Relaxed structures from a DFT study of these cases:
- the reaction Al* + F* + HBr(g) → AlBr* + HF(g) at a top Al atom (originally bonded to 3 O and 3 F) on fluorinated α-Al2O3(0001), with 15.3 F per nm²
- the reaction AlBr* + 2 F* → Al vacancy + AlF2Br(g) at a top Al atom (originally bonded to 3 O and 3 F) on fluorinated α-Al2O3(0001), with 15.3 F per nm²
- the reaction Al* + 3 F* → Al vacancy + AlF3(g) at a top Al atom (originally bonded to 3 O and 3 F) on fluorinated α-Al2O3(0001), with 15.3 F per nm²
- the reaction Al* + 3 F* + HBr(g) → Al vacancy + AlF2Br(g) + HF(g) at a top Al atom (originally bonded to 3 O and 3 F) on fluorinated α-Al2O3(0001), with 15.3 F per nm²
- gaseous AlF2Br
- the reaction Al* + F* + SiBr4(g) → AlBr* + SiFBr3(g) at a top Al atom (originally bonded to 3 O and 3 F) on fluorinated α-Al2O3(0001), with 15.3 F per nm²
- the reaction Al* + 3 F* + SiBr4(g) → Al vacancy + AlF2Br(g) + SiFBr3(g) at a top Al atom (originally bonded to 3 O and 3 F) on fluorinated α-Al2O3(0001), with 15.3 F per nm²
- a top Al atom (originally bonded to 3 O and 3 F) carrying 1 Br (the surface has 1 F fewer) on fluorinated α-Al2O3(0001), with 15.3 F per nm²

They can include metastable forms and reference structures, such as a clean host or a free molecule. Learned potentials proposed many of the starting structures, and made any amorphous part.

A slab (Al42BrF41O42), relaxed in r2SCAN+rVV10 with the first 28 atoms held:
126
Lattice="12.5758 0 0 -6.2879 10.891 0 0 0 25" pbc="T T F"
F 10.91 0.639 6
F 1.387 1.123 6.001
F 3.873 1.349 6.001
F 6.419 2.195 6.001
F 9.472 2.679 6
F -0.618 2.905 6
F 1.928 3.751 6
F 4.981 4.235 6
F 7.466 4.461 6
F -2.563 5.307 6
F 0.489 5.791 6
F 2.975 6.017 6
F 5.521 6.863 6
F -4.002 7.347 6
F -1.516 7.573 6
F 1.03 8.419 6.001
F 4.082 8.903 6
F 6.568 9.129 6
F -3.462 9.975 6
F -0.409 10.459 6
F 2.077 10.684 6
Al 5.391 1.038 6.824
Al 0.899 2.593 6.824
Al 8.984 4.149 6.824
Al 4.492 5.705 6.824
Al 0.001 7.261 6.824
Al -4.491 8.817 6.824
Al 3.594 10.373 6.824
Al 6.288 3.63 7.15
Al -2.694 6.742 7.148
Al 2.696 0.518 7.153
Al 10.782 2.074 7.156
Al 1.796 5.186 7.154
Al 5.391 8.3 7.156
Al 0.901 9.853 7.152
O 4.284 0.075 8.059
O 6.781 0.558 8.062
O 9.615 0.925 8.077
O -0.214 1.629 8.084
O 2.281 2.107 8.07
O 5.112 2.48 8.062
O 7.872 3.188 8.061
O 10.373 3.667 8.065
O 0.617 4.031 8.07
O 3.378 4.74 8.066
O 5.877 5.221 8.063
O 8.703 5.591 8.06
O -1.108 6.301 8.057
O 1.39 6.78 8.063
O 4.214 7.147 8.064
O 6.974 7.856 8.062
O -3.103 8.333 8.059
O -0.274 8.702 8.061
O 2.486 9.415 8.064
O 4.983 9.902 8.083
O -4.766 10.261 8.07
Al 8.087 1.557 8.876
Al 3.591 3.105 8.88
Al -0.901 4.676 8.875
Al 7.183 6.223 8.874
Al 2.696 7.784 8.877
Al -1.794 9.332 8.873
Al -6.276 10.888 8.909
Al 5.39 1.031 9.418
Al 0.888 2.586 9.443
Al 8.979 4.153 9.418
Al 4.485 5.699 9.421
Al 0.005 7.261 9.419
Al -4.485 8.814 9.421
Al 3.606 10.382 9.445
O 8.36 0.114 10.239
O 3.871 1.665 10.229
O 6.685 2.039 10.235
O 9.178 2.518 10.229
O 4.696 4.07 10.239
O 7.46 4.778 10.236
O -2.285 5.166 10.213
O 0.213 5.626 10.231
O 2.968 6.331 10.237
O 5.799 6.695 10.229
O 8.297 7.183 10.233
O -1.515 7.888 10.23
O 1.312 8.26 10.235
O 3.808 8.736 10.237
O 6.562 9.439 10.232
O -3.161 9.811 10.215
O -0.673 10.29 10.229
O 11.199 0.498 10.327
O 1.111 0.955 10.277
O -0.63 3.218 10.273
O 2.196 3.586 10.252
Al -2.697 6.749 11.148
Al 5.39 8.27 11.148
Al 2.722 0.499 11.153
Al 10.731 2.103 11.183
Al 6.277 3.634 11.156
Al 1.792 5.188 11.164
Al 0.903 9.848 11.156
Al 8.046 1.557 11.466
Al 3.589 3.105 11.476
Al -0.912 4.687 11.467
Al 7.193 6.212 11.47
Al 2.698 7.776 11.472
Al -1.78 9.325 11.464
Al -6.251 10.836 11.534
F -4.675 10.423 12.24
F 7.034 0.392 12.302
F 9.543 1.259 12.312
F 2.609 1.918 12.317
F 5.106 2.799 12.306
F 7.581 3.028 12.304
F -2.059 3.606 12.253
F 0.595 4.4 12.321
F 3.095 4.569 12.315
F 6.152 5.069 12.303
F 8.708 5.907 12.299
F -1.384 6.16 12.294
F 1.665 6.63 12.307
F 4.209 7.428 12.294
F 6.705 7.673 12.301
F -2.826 8.185 12.295
F -0.269 9.001 12.298
F 2.219 9.249 12.303
F 5.258 9.662 12.305
F -2.235 10.8 12.291
Br -0.31 1.575 13.179
